Relaxed point defects in SrGeCuAgS4 (I-4)

Each is one defect in a periodic cell, named by the atoms that it adds and removes. Nearby atoms may have rearranged, and its site needn't be the most stable one. Unless it was free, the lattice is the bulk crystal's, which may come from another functional.

S in place of one Sr atom (Ag6Cu6Ge6S25Sr5, charge -3, atomic moments summing to 0.6 μB), relaxed in r2SCAN:
48
Lattice="-6.5383 0 7.9995 -6.5383 0 -7.9995 -3.2691 -9.8074 -3.9998" pbc="T T T"
S -8.448 -8.235 -9.205
S -6.96 -1.469 -8.475
Ge -9.731 -9.723 -7.91
S -8.336 -4.357 -6.799
S -11.207 -8.539 -6.532
Cu -6.799 -2.587 -6.504
Ag -9.766 -6.449 -6.171
Cu -6.566 -9.564 -6.109
Cu -13.131 -9.779 -5.871
S -5.129 -5.355 -5.277
S -11.862 -5.084 -5.287
S -7.749 -7.841 -5.231
S -7.86 -1.392 -4.932
Sr -9.757 -3.355 -4.071
Sr -9.827 -9.761 -3.963
Ge -6.462 -6.511 -3.99
Ge -12.983 -6.438 -3.936
Ag -14.54 -9.623 -3.358
S -7.845 -5.262 -2.768
S -11.596 -7.622 -2.704
S -14.287 -5.159 -2.663
S -5.181 -7.741 -2.642
S -5.021 -1.264 -2.636
Cu -9.689 -6.495 -2.129
Ag -12.612 -3.198 -2.141
Ag -6.572 -3.166 -2.01
Cu -3.216 -6.56 -1.907
S -8.572 -8.356 -1.34
S -4.453 -4.74 -1.262
S -2.314 -1.713 -1.343
S -10.811 -4.683 -1.175
S -8.653 -1.833 -1.12
Ge -9.768 -9.79 -0.088
Sr -12.939 -6.471 0.003
Ge -3.325 -3.279 -0.034
Sr -6.524 -6.577 0.06
Ge -9.74 -3.285 0.177
S -11.164 -8.611 1.165
S -8.315 -4.511 1.332
S -4.675 -2.105 1.263
S -11.066 -2.152 1.56
Cu -6.565 -3.178 1.983
Ag -3.217 -0.067 2.069
S -7.726 -1.327 2.674
S -7.685 -7.836 2.803
Ag -10.086 -7.549 3.314
Sr -9.731 -3.299 3.989
S -4.846 -1.116 4.855

S in place of one Cu atom (Ag6Cu5Ge6S25Sr6, charge +1), loosely relaxed in r2SCAN:
48
Lattice="-6.5383 0 7.9995 -6.5383 0 -7.9995 -3.2691 -9.8074 -3.9998" pbc="T T T"
S -8.667 -8.563 -9.653
Ge -9.877 -9.788 -8.07
S -11.173 -8.556 -6.782
S -8.46 -4.48 -6.831
Cu -6.509 -9.759 -6.025
Ag -9.767 -6.535 -6
Cu -6.618 -3.318 -5.958
Cu -13.055 -9.701 -5.941
S -7.774 -1.417 -5.286
S -7.677 -7.904 -5.222
S -11.865 -5.17 -5.181
S -5.349 -5.142 -5.208
Sr -9.712 -9.772 -3.99
Sr -9.812 -3.309 -3.988
Sr -3.274 -3.255 -3.961
Ge -13.056 -6.544 -3.909
Ge -6.545 -6.497 -3.936
S -5.091 -1.019 -2.875
S -7.933 -5.337 -2.674
S -5.337 -7.883 -2.557
S -11.687 -7.766 -2.643
S -14.293 -5.313 -2.508
S -3.26 -6.9 -2.223
Cu -9.798 -6.525 -1.995
Ag -13.022 -3.149 -1.996
Ag -6.626 -3.019 -1.916
S -4.662 -4.46 -1.421
S -2.126 -1.878 -1.314
S -8.614 -8.408 -1.245
S -10.962 -4.63 -1.248
S -8.637 -1.772 -1.163
Ge -3.341 -3.288 -0.091
Sr -13.004 -6.522 0.041
Sr -6.559 -6.455 0.036
Ge -9.803 -3.257 0.043
S -4.705 -2.149 1.236
S -11.154 -8.619 1.295
S -8.432 -4.435 1.335
S -11.232 -2.105 1.303
Ag -9.562 -0.201 1.656
Ag -9.803 -6.53 1.953
Cu -6.511 -3.347 2.056
Ag -3.423 -0.199 2.178
S -7.717 -7.886 2.791
S -7.653 -1.476 2.822
Ge -6.512 -0.003 4.008
S -5.068 -1.135 5.27
Sr -6.581 -0.07 7.877

S in place of one Ge atom (Ag6Cu6Ge5S25Sr6, charge +2), loosely relaxed in r2SCAN:
48
Lattice="-6.5383 0 7.9995 -6.5383 0 -7.9995 -3.2691 -9.8074 -3.9998" pbc="T T T"
S -8.781 -8.397 -9.265
S -9.819 -9.782 -8.061
Sr -6.538 -6.517 -7.958
S -11.278 -8.788 -6.702
S -8.392 -4.37 -6.702
Cu -6.552 -3.252 -6.025
Ag -9.912 -6.639 -5.801
S -7.765 -7.888 -5.289
S -5.36 -5.117 -5.278
S -7.58 -1.347 -5.27
S -11.875 -5.142 -5.219
Ge -13.047 -6.577 -3.991
Ge -6.563 -6.501 -4.025
Sr -9.803 -3.288 -3.954
S -5.158 -7.737 -2.817
S -5.091 -1.035 -2.759
S -11.709 -7.762 -2.682
S -14.491 -5.45 -2.708
S -7.899 -5.336 -2.702
Ag -13.122 -9.794 -2.121
Ag -6.508 -9.8 -2.141
Cu -3.317 -6.501 -2.07
Ag -13.08 -3.345 -2.025
Ag -6.46 -3.19 -1.997
Cu -9.88 -0.021 -1.959
Cu -3.215 -0.005 -2.003
Cu -9.773 -6.559 -1.95
S -2.143 -1.904 -1.372
S -8.602 -1.892 -1.266
S -8.612 -8.431 -1.242
S -10.982 -4.691 -1.239
S -4.476 -4.657 -1.222
Sr -6.555 -6.536 -0.031
Ge -9.783 -3.29 0.001
Ge -3.277 -3.251 0.009
Sr -6.538 -0.026 0.086
S -11.172 -2.071 1.249
S -11.168 -8.603 1.3
S -8.382 -4.455 1.274
S -4.609 -2.061 1.319
Ag -9.804 -6.498 1.845
Cu -6.519 -3.245 2.049
S -7.653 -7.928 2.65
S -7.725 -1.397 2.765
Sr -9.788 -3.296 3.956
Ge -6.535 -0.011 4.009
S -5.175 -1.231 5.296
Sr -6.536 -0.009 7.894

S in place of one Ge atom (Ag6Cu6Ge5S25Sr6, charge +1, atomic moments summing to 0.8 μB), loosely relaxed in r2SCAN:
48
Lattice="-6.5383 0 7.9995 -6.5383 0 -7.9995 -3.2691 -9.8074 -3.9998" pbc="T T T"
S -8.723 -8.473 -9.379
S -9.831 -9.791 -8.188
Sr -6.562 -6.549 -7.986
S -11.323 -8.625 -6.649
S -8.4 -4.43 -6.646
Cu -13.164 -9.726 -5.978
Cu -6.56 -3.219 -6.031
Ag -9.905 -6.588 -5.917
S -7.657 -1.268 -5.38
S -7.726 -7.906 -5.322
S -5.355 -5.096 -5.267
S -11.892 -5.087 -5.186
Ge -13.073 -6.535 -3.992
Ge -6.552 -6.513 -4.044
Sr -9.786 -3.255 -3.961
Sr -3.258 -3.269 -3.966
S -5.155 -7.721 -2.803
S -11.713 -7.752 -2.73
S -14.474 -5.41 -2.682
S -7.899 -5.345 -2.723
S -4.992 -1.28 -2.505
Ag -6.592 -9.742 -2.207
Cu -9.803 -6.54 -1.991
Cu -3.276 -6.545 -2.011
Ag -13.012 -3.318 -2.003
Ag -6.485 -3.278 -2.029
Cu -3.178 -0.113 -1.921
S -8.649 -8.393 -1.256
S -8.653 -1.869 -1.311
S -10.988 -4.699 -1.238
S -4.435 -4.738 -1.162
S -2.006 -1.966 -1.247
Sr -6.528 -0.042 -0.061
Ge -9.816 -9.805 -0.008
Sr -6.569 -6.544 0.011
Ge -9.79 -3.276 -0.019
Ge -3.259 -3.297 0.043
S -11.182 -2.078 1.244
S -11.203 -8.638 1.3
S -8.391 -4.435 1.252
S -4.593 -2.081 1.337
Ag -9.781 -0.027 1.838
Ag -9.853 -6.484 1.939
Cu -6.536 -3.245 2.049
S -7.756 -7.861 2.692
S -7.724 -1.406 2.761
Sr -9.789 -9.798 3.912
S -5.155 -1.177 5.273

Ag in place of one S atom (Ag7Cu6Ge6S23Sr6, charge +1), loosely relaxed in r2SCAN:
48
Lattice="-6.5383 0 7.9995 -6.5383 0 -7.9995 -3.2691 -9.8074 -3.9998" pbc="T T T"
Sr -9.789 -9.806 -11.965
S -8.607 -8.297 -9.119
Ge -9.756 -9.729 -7.886
S -8.421 -4.458 -6.661
S -11.097 -8.552 -6.543
Ag -9.907 -6.408 -6.153
Cu -13.114 -9.792 -5.94
Cu -6.494 -3.241 -5.807
Ag -7.86 -8.312 -5.701
S -5.382 -5.177 -5.29
S -11.953 -5.053 -5.228
S -7.63 -1.363 -5.116
Ge -6.683 -6.695 -4.214
Ge -13.118 -6.514 -4.038
Sr -9.789 -3.253 -3.988
Sr -3.319 -3.335 -3.997
S -7.942 -5.417 -2.851
S -5.204 -7.759 -2.815
S -11.73 -7.673 -2.737
S -5.06 -0.983 -2.484
Cu -2.9 -0.373 -2.282
Cu -9.782 -6.561 -2.106
Cu -3.37 -6.581 -2.064
Ag -12.975 -3.371 -2.111
Ag -13.166 -9.742 -2.014
Ag -6.629 -3.374 -1.874
S -8.66 -8.424 -1.282
S -10.907 -4.63 -1.327
S -4.493 -4.642 -1.284
S -8.619 -1.844 -1.294
S -1.909 -2.05 -1.219
Sr -6.578 -6.577 -0.08
Sr -12.964 -6.353 -0.108
Ge -9.829 -9.775 0.027
Ge -3.272 -3.31 0.023
Ge -9.792 -3.239 -0.004
Sr -6.716 -0.105 0.236
S -8.357 -4.413 1.206
S -11.23 -8.57 1.288
S -11.166 -2.071 1.298
S -4.607 -2.075 1.315
Ag -3.225 -0.016 1.833
Cu -6.572 -3.161 2.077
Ag -9.771 -6.418 2.17
S -7.745 -7.91 2.686
S -7.805 -1.379 2.834
S -7.997 -5.393 5.249
S -5.174 -1.155 5.284

Ag in place of one S atom (Ag7Cu6Ge6S23Sr6, charge -1), loosely relaxed in r2SCAN:
48
Lattice="-6.5383 0 7.9995 -6.5383 0 -7.9995 -3.2691 -9.8074 -3.9998" pbc="T T T"
S -8.562 -8.324 -9.107
Ge -9.79 -9.727 -7.915
S -11.393 -8.637 -6.823
S -8.422 -4.434 -6.646
Cu -6.468 -3.347 -6.09
Ag -7.973 -8.233 -5.578
Ag -10.005 -6.632 -5.394
S -12.022 -5.068 -5.325
S -5.197 -5.102 -5.276
S -7.54 -1.428 -5.206
Ge -6.465 -6.743 -4.219
Ge -13.167 -6.512 -4.078
Sr -3.308 -9.764 -3.969
Sr -9.749 -3.382 -4.038
Sr -3.335 -3.268 -3.966
S -7.768 -5.405 -2.846
S -11.821 -7.653 -2.708
Cu -9.657 -6.711 -2.717
S -5.092 -7.759 -2.638
Cu -9.902 -0.132 -2.588
S -5.122 -1.036 -2.529
Cu -3.029 -0.307 -2.272
Cu -3.315 -6.498 -2.063
Ag -12.981 -3.398 -1.983
Ag -6.57 -3.307 -1.848
Ag -6.436 -9.781 -1.4
S -8.709 -8.451 -1.397
S -10.911 -4.706 -1.407
S -8.666 -1.887 -1.446
S -4.447 -4.593 -1.228
S -1.935 -1.979 -1.24
Sr -6.591 -6.509 -0.157
Ge -9.915 -9.744 -0.063
Ge -9.811 -3.267 -0.137
Sr -13.036 -6.352 -0.03
Ge -3.247 -3.245 0.068
Sr -6.831 -0.058 0.068
S -8.362 -4.348 1.144
S -11.22 -2.077 1.107
S -11.312 -8.569 1.223
S -4.604 -1.994 1.316
Cu -6.537 -3.095 1.82
Ag -9.943 -0.009 2.087
Ag -9.714 -6.448 2.258
S -7.778 -7.937 2.667
S -7.856 -1.375 2.746
S -8.017 -5.348 5.214
S -5.311 -1.173 5.223

Ag in place of one Sr atom (Ag7Cu6Ge6S24Sr5, charge -1), loosely relaxed in r2SCAN:
48
Lattice="-6.5383 0 7.9995 -6.5383 0 -7.9995 -3.2691 -9.8074 -3.9998" pbc="T T T"
S -8.704 -8.38 -9.183
Sr -6.623 -6.382 -7.979
S -8.51 -4.413 -6.753
S -11.27 -8.647 -6.713
Cu -6.619 -3.239 -6.108
Ag -9.83 -6.567 -5.913
S -7.736 -7.921 -5.313
S -11.949 -5.173 -5.349
S -5.411 -5.137 -5.267
S -7.79 -1.501 -5.135
Sr -9.855 -9.801 -4.043
Ge -6.565 -6.562 -4.004
Ge -13.138 -6.518 -4.04
Sr -9.896 -3.316 -4.048
Sr -3.275 -3.295 -3.977
Ge -6.62 -0.039 -3.989
Ag -14.591 -9.699 -3.55
S -11.709 -7.704 -2.823
S -7.99 -5.348 -2.785
S -5.181 -7.733 -2.749
S -5.188 -1.181 -2.712
Cu -3.262 -0.005 -2.267
Cu -9.858 -6.534 -2.146
Cu -3.291 -6.544 -2.118
Cu -9.889 -0.012 -2.004
Ag -6.597 -3.285 -1.943
Ag -12.992 -3.014 -1.672
S -8.638 -8.427 -1.408
S -2.125 -1.891 -1.366
S -4.515 -4.697 -1.291
S -11.05 -4.645 -1.283
Ag -12.917 -9.49 -1.154
S -8.684 -1.899 -1.237
Sr -6.573 -6.608 -0.102
Ge -3.316 -3.249 -0.105
Ge -9.837 -3.315 0.027
S -11.287 -8.617 1.014
S -8.444 -4.555 1.23
S -4.705 -2.076 1.174
S -11.212 -2.178 1.365
Cu -6.57 -3.307 1.821
Ag -3.109 -0.105 1.768
Ag -9.979 -6.669 2.183
S -7.739 -1.434 2.644
S -7.832 -7.923 2.728
Ge -6.519 -0.017 3.872
S -5.094 -1.179 5.074
S -7.936 -5.354 5.29

Sr in place of one S atom (Ag6Cu6Ge6S23Sr7, charge +2), relaxed in r2SCAN:
48
Lattice="-6.5383 0 7.9995 -6.5383 0 -7.9995 -3.2691 -9.8074 -3.9998" pbc="T T T"
S -8.452 -8.452 -9.169
Ag -9.996 -6.541 -8.135
S -11.103 -8.542 -6.787
S -8.397 -4.598 -6.692
Cu -12.988 -9.742 -6.027
Cu -6.505 -3.379 -5.863
S -5.31 -5.212 -5.204
S -11.891 -4.989 -5.155
S -7.537 -1.465 -5.127
Sr -9.62 -6.7 -4.995
Ge -6.616 -6.847 -4.294
Ge -13.045 -6.508 -4.015
Sr -3.332 -3.322 -3.895
Ge -6.373 -0.05 -3.888
Sr -9.75 -3.092 -3.843
S -11.553 -7.718 -2.854
S -7.908 -5.425 -2.869
S -5.132 -7.762 -2.782
Cu -3.087 -6.9 -2.69
S -14.455 -5.437 -2.682
S -5.069 -1.066 -2.392
Cu -3.016 -0.301 -2.143
Ag -12.983 -9.806 -1.999
Ag -12.974 -3.285 -1.968
Ag -6.665 -3.323 -1.993
Cu -9.734 -6.486 -1.867
S -8.71 -8.463 -1.285
S -10.918 -4.598 -1.288
S -4.543 -4.525 -1.203
S -1.933 -2.032 -1.17
S -8.615 -1.809 -1.23
Sr -6.733 -6.551 -0.144
Sr -12.823 -6.448 -0.021
Sr -12.99 -0.112 0.012
Ge -9.834 -9.776 0.11
Ge -3.239 -3.286 0.113
Ge -9.771 -3.24 0.053
Sr -6.558 -0.443 0.328
S -8.376 -4.475 1.234
S -11.254 -8.605 1.371
S -11.141 -2.109 1.358
S -4.452 -2.078 1.521
Ag -3.024 -0.052 1.787
Cu -6.747 -3.305 2.296
Ag -9.742 -6.511 2.434
S -7.656 -7.896 2.696
S -7.766 -1.426 2.919
S -5.118 -1.1 5.35

Sr in place of one S atom (Ag6Cu6Ge6S23Sr7, charge +1, atomic moments summing to 0.7 μB), relaxed in r2SCAN:
48
Lattice="-6.5383 0 7.9995 -6.5383 0 -7.9995 -3.2691 -9.8074 -3.9998" pbc="T T T"
S -8.381 -8.422 -9.34
Ag -9.966 -6.629 -8.179
Sr -6.455 -0.123 -7.891
S -11.183 -8.443 -6.716
S -8.407 -4.66 -6.737
Cu -12.993 -9.721 -6.029
Cu -6.565 -3.404 -5.923
S -5.322 -5.194 -5.206
S -7.617 -1.524 -5.201
S -11.883 -4.967 -5.141
Sr -9.635 -6.695 -5.022
Ge -6.624 -6.833 -4.296
Ge -13.049 -6.482 -4.02
Sr -3.362 -3.284 -3.869
Ge -6.387 -0.049 -3.901
Sr -9.756 -3.079 -3.843
S -11.552 -7.693 -2.851
S -7.917 -5.413 -2.871
S -5.129 -7.744 -2.79
Cu -3.037 -6.907 -2.746
S -11.666 -1.089 -2.611
S -5.045 -1.108 -2.282
Cu -2.997 -0.316 -2.099
Ag -6.655 -3.307 -1.964
Cu -9.727 -6.502 -1.892
Ag -12.939 -3.299 -1.883
S -8.703 -8.47 -1.263
S -10.9 -4.619 -1.26
S -4.537 -4.562 -1.205
S -8.63 -1.799 -1.225
S -1.901 -2.048 -1.136
Sr -6.705 -6.568 -0.101
Sr -12.866 -6.494 -0.089
Ge -9.843 -9.781 0.13
Ge -3.247 -3.312 0.101
Ge -9.76 -3.245 0.066
Sr -6.552 -0.415 0.3
S -8.333 -4.445 1.235
S -11.273 -8.603 1.369
S -11.145 -2.147 1.379
S -4.487 -2.104 1.503
Ag -3.058 -0.029 1.854
Ag -9.685 -0.052 2.035
Cu -6.628 -3.234 2.145
Ag -9.772 -6.502 2.453
S -7.698 -7.874 2.725
S -7.747 -1.438 2.924
S -7.91 -5.354 5.275

Sr in place of one Ag atom (Ag5Cu6Ge6S24Sr7, charge +1), loosely relaxed in r2SCAN:
48
Lattice="-6.5383 0 7.9995 -6.5383 0 -7.9995 -3.2691 -9.8074 -3.9998" pbc="T T T"
S -8.607 -8.32 -9.025
S -11.367 -8.723 -6.81
S -8.229 -4.382 -6.813
Sr -9.848 -6.522 -6.018
Cu -6.409 -3.237 -6.021
S -5.318 -5.172 -5.276
S -7.664 -1.398 -5.312
S -7.63 -8.093 -5.184
S -12.014 -4.947 -5.134
Ge -6.489 -6.579 -4.016
Ge -13.136 -6.501 -4.008
Ge -6.56 -0.043 -3.968
Sr -9.786 -3.085 -3.917
S -11.612 -7.704 -2.921
S -7.969 -5.371 -2.868
S -5.12 -7.717 -2.698
S -5.183 -1.225 -2.677
Ag -6.509 -9.793 -2.067
Cu -9.824 -6.515 -2.085
Ag -13.142 -9.654 -1.991
Ag -6.494 -3.384 -2
Ag -13.073 -3.324 -2.035
Cu -9.907 -0.063 -2.01
Cu -3.207 -0.078 -2.041
Cu -3.291 -6.555 -1.899
S -8.67 -8.435 -1.341
S -10.947 -4.617 -1.31
S -8.594 -1.883 -1.275
S -2.112 -1.94 -1.339
S -4.488 -4.784 -1.023
Sr -6.741 -6.587 -0.067
Sr -12.887 -6.498 -0.074
Ge -9.84 -9.789 -0.031
Ge -3.239 -3.271 0.03
Ge -9.788 -3.248 -0.004
Sr -0.041 -0.031 -0.034
Sr -6.511 -0.178 0.082
S -11.198 -8.619 1.262
S -8.421 -4.442 1.261
S -11.143 -2.035 1.272
S -4.584 -2.114 1.375
Cu -6.615 -3.153 2.029
Ag -9.79 -6.545 2.064
S -7.743 -7.923 2.73
S -7.803 -1.338 2.72
Sr -9.798 -3.276 3.996
S -7.971 -5.406 5.342
S -5.227 -1.172 5.282

Sr in place of one Cu atom (Ag6Cu5Ge6S24Sr7, charge +1), loosely relaxed in r2SCAN:
48
Lattice="-6.5383 0 7.9995 -6.5383 0 -7.9995 -3.2691 -9.8074 -3.9998" pbc="T T T"
S -8.319 -8.805 -9.395
Sr -9.784 -6.534 -8.945
S -11.145 -8.519 -7.011
S -8.484 -4.592 -6.954
Cu -12.984 -9.624 -6.11
Cu -6.655 -3.387 -6.137
Ag -9.83 -6.618 -5.507
S -7.694 -7.918 -5.335
S -11.905 -5.203 -5.327
S -5.358 -5.142 -5.282
S -7.725 -1.505 -5.286
Ge -6.472 -0.121 -4.087
Ge -6.517 -6.552 -4.033
Ge -13.098 -6.541 -4.006
Sr -9.864 -3.267 -4.026
Sr -3.345 -3.228 -3.98
S -5.18 -7.772 -2.752
S -11.667 -7.743 -2.796
S -7.936 -5.378 -2.79
S -14.373 -5.28 -2.7
S -5.202 -1.179 -2.648
Cu -9.818 -6.541 -2.136
Ag -13.041 -3.177 -2.105
Ag -6.928 -3.145 -2.085
Ag -6.514 -9.779 -2.014
Cu -3.28 -0.026 -2.021
S -10.898 -4.617 -1.376
S -8.695 -8.424 -1.301
S -4.818 -4.29 -1.297
S -2.099 -1.853 -1.274
S -8.68 -1.669 -1.151
Sr -12.758 -6.561 -0.044
Sr -6.847 -6.492 -0.01
Ge -9.825 -3.221 -0.023
Ge -3.339 -3.186 -0.035
Sr -13.049 -0.049 -0.015
Sr -6.43 -0.043 0.044
S -11.286 -2.183 1.24
S -11.159 -8.658 1.337
S -8.435 -4.372 1.278
S -4.594 -2.064 1.398
Ag -9.534 -0.233 1.903
Ag -9.807 -6.49 2.018
Cu -6.48 -3.292 1.985
S -7.756 -7.903 2.724
S -7.655 -1.505 2.853
Ge -6.521 -0.012 4.033
S -5.064 -1.128 5.269

Cu in place of one S atom (Ag6Cu7Ge6S23Sr6, charge +1), loosely relaxed in r2SCAN:
48
Lattice="-6.5383 0 7.9995 -6.5383 0 -7.9995 -3.2691 -9.8074 -3.9998" pbc="T T T"
Sr -9.788 -9.805 -11.944
S -8.644 -8.292 -9.218
Ge -9.749 -9.647 -7.871
S -8.433 -4.463 -6.694
S -11.147 -8.495 -6.58
Cu -13.078 -9.78 -5.986
Ag -9.722 -6.513 -6.022
Cu -6.522 -3.237 -5.832
Cu -7.755 -8.406 -5.579
S -5.429 -5.19 -5.315
S -11.922 -5.095 -5.264
S -7.592 -1.371 -5.04
Ge -6.733 -6.75 -4.293
Ge -13.123 -6.506 -4.048
Sr -3.34 -3.313 -4.001
Sr -9.803 -3.246 -4.004
S -8.027 -5.474 -2.957
S -5.233 -7.739 -2.846
S -11.769 -7.687 -2.725
S -5.04 -0.681 -2.319
Cu -2.827 -0.301 -2.201
Ag -13.165 -9.768 -2.051
Cu -9.827 -6.607 -2.133
Cu -3.382 -6.532 -2.148
Ag -12.949 -3.364 -2.093
Ag -6.753 -3.536 -1.797
S -8.657 -8.435 -1.294
S -10.908 -4.651 -1.314
S -4.536 -4.597 -1.332
S -8.602 -1.863 -1.295
S -1.909 -2.056 -1.234
Sr -6.566 -6.606 -0.072
Sr -13.005 -6.387 -0.11
Ge -9.808 -9.775 0.043
Ge -9.784 -3.257 -0.003
Ge -3.293 -3.306 0.003
Sr -6.732 -0.086 0.24
S -8.343 -4.422 1.213
S -11.196 -8.524 1.273
S -11.16 -2.088 1.3
S -4.599 -2.065 1.314
Ag -3.19 -0.024 1.779
Cu -6.553 -3.179 2.109
Ag -9.785 -6.4 2.204
S -7.751 -7.916 2.7
S -7.785 -1.383 2.852
S -8.002 -5.361 5.228
S -5.152 -1.153 5.301

Cu in place of one S atom (Ag6Cu7Ge6S23Sr6, charge -1), loosely relaxed in r2SCAN:
48
Lattice="-6.5383 0 7.9995 -6.5383 0 -7.9995 -3.2691 -9.8074 -3.9998" pbc="T T T"
Sr -9.806 -9.753 -11.902
S -8.602 -8.378 -9.251
Sr -6.601 -6.421 -8.042
Ge -9.777 -9.677 -7.881
S -11.396 -8.589 -6.81
S -8.493 -4.429 -6.725
Cu -6.522 -3.415 -6.114
Cu -7.928 -8.373 -5.504
Ag -9.756 -6.696 -5.417
S -11.946 -5.136 -5.362
S -5.364 -5.229 -5.273
S -7.496 -1.489 -5.092
Ge -6.607 -6.916 -4.244
Ge -13.159 -6.501 -4.096
Sr -9.77 -3.385 -4.051
Sr -3.43 -3.252 -4.003
S -7.852 -5.489 -2.891
S -11.845 -7.649 -2.703
S -5.112 -7.746 -2.641
Cu -9.759 -6.686 -2.624
Cu -9.855 -0.144 -2.64
Cu -3.358 -6.414 -2.255
S -5.044 -0.68 -2.341
Cu -2.886 -0.114 -2.155
Ag -12.992 -3.38 -1.928
Ag -6.72 -3.439 -1.673
S -8.656 -8.494 -1.447
S -10.943 -4.728 -1.37
S -8.67 -1.907 -1.419
S -4.504 -4.477 -1.332
S -1.922 -1.916 -1.252
Sr -6.594 -6.554 -0.162
Ge -9.855 -9.762 -0.092
Ge -9.834 -3.289 -0.105
Ge -3.282 -3.172 0.013
Sr -6.851 -0.009 0.075
S -11.191 -8.486 1.138
S -8.373 -4.389 1.155
S -11.233 -2.134 1.178
S -4.625 -1.968 1.304
Cu -6.501 -3.187 1.804
Ag -9.771 -6.419 2.316
Ag -9.902 -0.058 2.254
Ag -3.084 -0.024 2.569
S -7.792 -7.906 2.658
S -7.821 -1.408 2.75
S -8.026 -5.298 5.171
S -5.271 -1.184 5.227

Cu in place of one S atom (Ag6Cu7Ge6S23Sr6, charge -3), loosely relaxed in r2SCAN:
48
Lattice="-6.5383 0 7.9995 -6.5383 0 -7.9995 -3.2691 -9.8074 -3.9998" pbc="T T T"
S -8.516 -8.375 -9.078
Ge -9.862 -9.77 -7.986
Sr -6.501 -6.388 -7.929
S -11.289 -8.631 -6.736
S -8.395 -4.538 -6.491
S -5.435 -8.518 -6.187
Cu -6.541 -3.213 -5.978
S -7.719 -1.301 -5.352
S -11.883 -5.148 -5.299
Cu -7.478 -8.138 -5.175
Ag -9.626 -6.832 -5.239
S -5.116 -4.872 -5.159
Sr -3.455 -9.787 -4.128
Ge -6.525 -6.367 -4.119
Ge -13.093 -6.528 -4.046
Sr -9.771 -3.191 -3.957
Ag -6.669 -9.612 -2.991
S -5.211 -1.27 -2.76
S -11.755 -7.702 -2.698
S -5.074 -7.585 -2.683
S -7.828 -5.161 -2.638
Cu -9.633 -6.7 -2.482
Ag -12.84 -3.29 -2.208
Ag -6.368 -3.289 -2.108
Cu -9.916 -0.004 -2.135
Cu -3.13 -6.577 -1.949
Cu -3.39 -0.518 -1.655
S -8.458 -8.471 -1.563
S -10.91 -4.736 -1.317
S -8.672 -1.821 -1.305
S -1.978 -2.186 -1.217
S -4.393 -4.811 -1.102
Sr -6.619 -6.608 -0.132
Ge -9.812 -3.255 -0.062
Ge -9.938 -9.409 -0.006
Sr -6.638 -0.072 0.057
Ge -3.224 -3.445 0.15
S -11.287 -2.026 1.067
S -8.424 -4.413 1.246
S -4.583 -2.15 1.343
Cu -6.563 -3.222 1.979
Ag -9.866 -0.084 2.011
Ag -10.003 -6.737 2.162
S -7.796 -7.898 2.688
S -7.726 -1.308 2.723
Sr -9.66 -3.153 4.004
S -5.244 -1.096 5.149
S -7.906 -5.319 5.233

Cu in place of one S atom (Ag6Cu7Ge6S23Sr6, charge -2, atomic moments summing to 0.6 μB), relaxed in r2SCAN:
48
Lattice="-6.5383 0 7.9995 -6.5383 0 -7.9995 -3.2691 -9.8074 -3.9998" pbc="T T T"
S -8.534 -8.36 -9.114
Ge -9.836 -9.746 -7.959
S -11.203 -8.577 -6.66
S -8.394 -4.541 -6.508
S -5.382 -8.587 -6.254
Cu -13.13 -9.795 -6.068
Cu -6.571 -3.16 -5.911
Ag -9.553 -6.791 -5.311
S -11.879 -5.133 -5.296
S -7.737 -1.25 -5.314
Cu -7.412 -8.187 -5.243
S -5.224 -4.923 -5.167
Sr -3.39 -9.796 -4.109
Ge -13.095 -6.511 -4.066
Ge -6.594 -6.392 -4.104
Sr -9.795 -3.148 -3.976
Ag -6.638 -9.657 -3.019
S -11.718 -7.682 -2.754
S -5.104 -7.584 -2.731
S -7.888 -5.179 -2.676
S -5.224 -1.288 -2.736
Cu -9.677 -6.665 -2.42
Ag -12.863 -3.273 -2.2
Cu -3.172 -6.581 -2.027
Ag -6.432 -3.301 -1.997
Cu -3.369 -0.558 -1.75
S -8.455 -8.483 -1.633
S -10.936 -4.704 -1.295
S -8.673 -1.847 -1.276
S -1.97 -2.203 -1.199
S -4.415 -4.795 -1.148
Sr -6.615 -6.62 -0.11
Ge -9.891 -9.407 -0.012
Sr -13.024 -6.391 0.044
Ge -9.834 -3.256 -0.017
Ge -3.24 -3.462 0.143
Sr -6.646 -0.1 0.075
S -11.257 -2.018 1.169
S -8.441 -4.443 1.254
S -4.598 -2.143 1.318
Cu -6.585 -3.236 1.962
Ag -9.829 -0.033 2.056
Ag -10.014 -6.724 2.172
S -7.785 -7.894 2.678
S -7.702 -1.306 2.747
Sr -9.69 -3.193 3.971
S -7.908 -5.334 5.237
S -5.206 -1.079 5.175

Cu in place of one Sr atom (Ag6Cu7Ge6S24Sr5, charge -1), loosely relaxed in r2SCAN:
48
Lattice="-6.5383 0 7.9995 -6.5383 0 -7.9995 -3.2691 -9.8074 -3.9998" pbc="T T T"
S -8.574 -8.304 -9.116
S -11.141 -8.693 -6.67
S -8.32 -4.482 -6.724
Cu -13.079 -9.796 -6.139
Cu -6.45 -3.279 -6.13
Cu -6.581 -9.782 -6.039
Ag -9.77 -6.553 -5.861
S -11.845 -5.161 -5.28
S -7.646 -1.4 -5.274
S -7.739 -7.967 -5.202
S -5.276 -5.217 -5.244
Ge -6.443 -6.644 -3.991
Sr -9.761 -3.336 -3.999
Ge -6.461 0 -3.996
Ge -13.007 -6.52 -3.947
Ag -14.564 -9.54 -3.272
S -5.01 -7.899 -2.79
S -5.07 -1.256 -2.787
S -11.624 -7.726 -2.72
S -7.774 -5.432 -2.675
S -14.382 -5.34 -2.685
Cu -9.793 -6.441 -2.111
Cu -3.223 -6.527 -2.011
Ag -6.497 -3.272 -2.021
Ag -6.852 -9.774 -1.904
S -10.937 -4.589 -1.336
S -4.362 -4.635 -1.291
S -8.581 -1.91 -1.278
S -8.671 -8.292 -1.147
S -2.044 -1.697 -1.084
Ag -12.649 -1.996 -0.735
Sr -12.943 -6.51 -0.078
Sr -6.43 -6.565 0.033
Ge -9.674 -3.364 -0.003
Ge -3.181 -3.281 0.032
Sr -6.592 -0.035 0.064
Cu -1.438 -0.333 0.664
S -11.278 -8.675 1.182
S -8.323 -4.565 1.272
S -11.057 -2.171 1.323
S -4.624 -2.157 1.304
Cu -6.537 -3.266 1.991
Ag -9.883 -6.882 2.396
S -7.688 -1.392 2.661
S -7.667 -7.949 2.8
Sr -9.66 -3.319 3.952
Ge -6.564 -0.025 3.987
S -5.025 -1.206 5.093
